Relaxed surfaces of Sc2W3O12 (R-3c)

Miller indices refer to the conventional cell with roughly a = 9.6 Å, c = 24.8 Å. A slab's termination, or an adsorbate's site, needn't be the most stable one. Unless it was free, the lattice is the bulk crystal's, which may come from another functional.

A (01-12) slab (48 O, 8 Sc and 12 W atoms), relaxed in r2SCAN:
68
Lattice="9.581 0 0 0 9.9375 0 0 0 28.6475" pbc="T T F"
O 4.028 1.864 7.482
O 0.763 6.833 7.482
W 3.329 1.277 8.923
O 1.554 1.626 8.932
W 1.462 6.246 8.923
O 3.236 6.595 8.932
O 1.159 4.47 9.053
O 3.632 9.439 9.053
Sc 0.113 2.833 9.624
O 7.973 4.045 9.642
Sc 4.677 7.802 9.624
O 6.399 9.014 9.642
O 8.401 1.198 9.758
O 5.971 6.167 9.758
O 4.107 2.107 10.314
O 0.683 7.075 10.314
W 7.417 0.067 10.708
W 6.954 5.036 10.708
O 0.519 2.977 11.591
O 4.272 7.946 11.591
O 5.912 3.98 11.683
O 8.459 8.949 11.683
O 6.369 0.99 11.798
O 8.003 5.959 11.798
Sc 4.784 2.322 12.227
Sc 0.007 7.291 12.227
O 3.654 0.59 12.775
O 3.126 3.473 12.79
O 1.136 5.558 12.775
O 1.664 8.441 12.79
W 1.393 3.816 12.914
W 3.397 8.785 12.914
O 5.553 2.421 14.186
O 8.818 7.39 14.186
O 0.763 3.248 14.461
O 4.028 8.217 14.461
W 6.184 1.853 15.734
W 8.188 6.822 15.734
O 5.927 0.111 15.872
O 7.917 2.197 15.858
O 8.445 5.079 15.872
O 6.455 7.165 15.858
Sc 9.574 3.347 16.421
Sc 4.797 8.316 16.421
O 1.578 4.679 16.85
O 3.212 9.648 16.85
O 1.122 1.689 16.964
O 3.669 6.658 16.964
O 5.309 2.692 17.056
O 9.062 7.661 17.056
W 2.164 0.634 17.939
W 2.627 5.602 17.939
O 8.898 3.562 18.333
O 5.474 8.531 18.333
O 3.61 4.471 18.89
O 1.18 9.44 18.89
O 3.182 1.624 19.005
Sc 4.904 2.836 19.024
O 1.608 6.593 19.005
Sc 9.468 7.805 19.024
O 5.949 1.199 19.594
O 8.422 6.168 19.594
O 6.345 4.043 19.715
W 8.119 4.392 19.724
O 8.027 9.012 19.715
W 6.252 9.361 19.724
O 8.818 3.805 21.165
O 5.553 8.774 21.165

A (01-12) slab (48 O, 8 Sc and 12 W atoms), relaxed in r2SCAN with the first 28 atoms held:
68
Lattice="9.581 0 0 0 9.9375 0 0 0 27.1895" pbc="T T F"
W 2.107 0.525 10.916
W 2.683 5.494 10.916
O 9.039 3.437 11.462
O 5.332 8.406 11.462
O 3.696 4.438 11.919
O 1.094 9.407 11.919
O 3.135 1.508 11.972
O 1.655 6.477 11.972
Sc 4.79 2.745 12.403
Sc 0 7.714 12.403
O 5.904 0.986 12.751
O 6.502 3.843 12.808
W 8.239 4.201 12.846
O 8.467 5.955 12.751
O 7.87 8.812 12.808
W 6.132 9.169 12.846
O 8.964 3.581 14.343
O 5.408 8.55 14.343
O 4.173 2.788 14.382
O 0.617 7.757 14.382
W 3.449 2.169 15.878
O 1.711 2.526 15.917
W 1.342 7.138 15.878
O 3.079 7.495 15.917
O 3.677 0.414 15.973
O 1.114 5.383 15.973
Sc 0 3.624 16.321
Sc 4.79 8.593 16.321
O 5.579 2.708 7.567
O 8.793 7.677 7.567
O 9.313 4.325 7.826
O 5.058 9.294 7.826
O 5.877 0.005 8.835
O 8.495 4.974 8.835
W 6.131 1.879 8.943
W 8.241 6.848 8.943
O 7.878 2.121 9.147
O 6.494 7.089 9.147
Sc 0.02 3.209 9.463
Sc 4.77 8.178 9.463
O 1.143 1.544 9.815
O 3.647 6.512 9.815
O 1.645 4.466 9.934
O 3.145 9.435 9.934
O 5.29 2.53 10.371
O 9.082 7.498 10.371
O 7.929 4.9 16.809
O 6.443 9.869 16.809
O 8.523 1.925 16.904
O 5.848 6.893 16.904
O 4.256 2.97 17.253
O 0.534 7.939 17.253
W 7.467 0.891 17.895
W 6.904 5.859 17.895
O 0.633 3.914 18.304
O 4.158 8.883 18.304
O 6.45 1.924 18.914
O 5.947 4.772 18.931
O 7.921 6.893 18.914
O 8.424 9.74 18.931
Sc 4.718 3.111 19.196
Sc 0.072 8.079 19.196
W 1.573 4.854 19.469
W 3.218 9.823 19.469
O 3.215 4.279 19.894
O 1.575 9.248 19.894
O 3.881 1.45 20.031
O 0.909 6.419 20.031
